Relaxed structures from a DFT study of the aqueous oxidation of the Ge-Si bond of GeH(SiH3)2-SiH3 (a cluster model of SiGe) by H2O2; 3 further explicit waters

They can include metastable forms and fragments. Learned potentials proposed many of the starting structures.

The reactants' complex (1 Ge, 18 H, 5 O and 3 Si atoms, singlet), relaxed in B3LYP-D4 in a continuum of water:
27
pbc="F F F"
Si 0.218 -3.257 0.01
Ge -1.506 -1.767 -0.719
Si -2.702 -0.81 1.12
Si -0.584 -0.063 -2.129
O 0.44 -0.281 1.641
O 0.332 0.846 2.536
O -0.399 2.757 0.787
O 2.77 0.371 0.462
O 1.909 2.716 -0.767
H 1.512 -2.539 0.137
H 0.4 -4.359 -0.973
H -0.119 -3.861 1.326
H -2.51 -2.586 -1.569
H -4.158 -1.078 0.96
H -2.52 0.662 1.167
H -2.273 -1.395 2.415
H -1.237 1.247 -1.867
H -0.784 -0.404 -3.563
H 0.872 0.086 -1.887
H 1.319 -0.117 1.199
H 0.005 1.569 1.93
H 0.372 2.783 0.175
H -1.139 2.439 0.246
H 2.53 1.19 -0.029
H 3.004 -0.273 -0.224
H 2.481 3.493 -0.663
H 1.77 2.631 -1.724

The products' complex (1 Ge, 18 H, 5 O and 3 Si atoms, singlet), relaxed in B3LYP-D4 in a continuum of water:
27
pbc="F F F"
Si -3.2 0.653 -0.429
Ge -1.808 -0.975 0.643
Si -0.207 -0.231 2.265
Si -0.71 -3.21 -1.335
O 1.098 0.142 -1.624
O -0.793 -1.675 -0.74
O 0.493 2.719 -0.777
O 3.13 0.035 0.18
O 2.745 2.676 0.817
H -2.362 1.765 -0.943
H -4.183 1.187 0.548
H -3.918 0.012 -1.56
H -2.626 -2.183 1.16
H -0.903 -0.008 3.558
H 0.424 1.034 1.823
H 0.831 -1.279 2.432
H 0.284 -3.21 -2.435
H -0.285 -4.166 -0.281
H -2.031 -3.646 -1.858
H 3.958 -0.145 -0.291
H 0.395 -0.48 -1.332
H 1.249 2.781 -0.142
H -0.302 2.709 -0.222
H 0.781 1.04 -1.369
H 2.419 -0.007 -0.513
H 2.957 1.722 0.66
H 2.562 2.741 1.767

An intermediate (1 Ge, 18 H, 5 O and 3 Si atoms, singlet), relaxed in B3LYP-D4 in a continuum of water:
27
pbc="F F F"
Si -2.712 2.379 0.049
Ge -1.183 0.574 -0.296
Si -2.067 -0.803 -2.04
Si -1.043 -0.734 1.732
O 1.646 -1.666 2.219
O 0.911 -0.833 1.277
O 2.464 1.288 0.993
O 1.857 -1.614 -1.054
O 3.127 0.511 -1.287
H -2.853 3.226 -1.167
H -4.062 1.861 0.398
H -2.264 3.261 1.163
H 0.128 1.181 -0.853
H -3.268 -1.541 -1.566
H -2.458 -0.026 -3.248
H -1.053 -1.811 -2.463
H -0.99 -2.23 1.704
H -2.568 -0.639 1.954
H -0.647 -0.091 3.019
H 1.845 0.521 1.2
H 2.905 0.922 -0.334
H 3.187 1.231 1.636
H 1.225 -2.538 2.106
H 1.144 -1.735 -1.702
H 1.405 -1.382 -0.182
H 2.585 -0.408 -1.297
H 2.74 1.097 -1.962
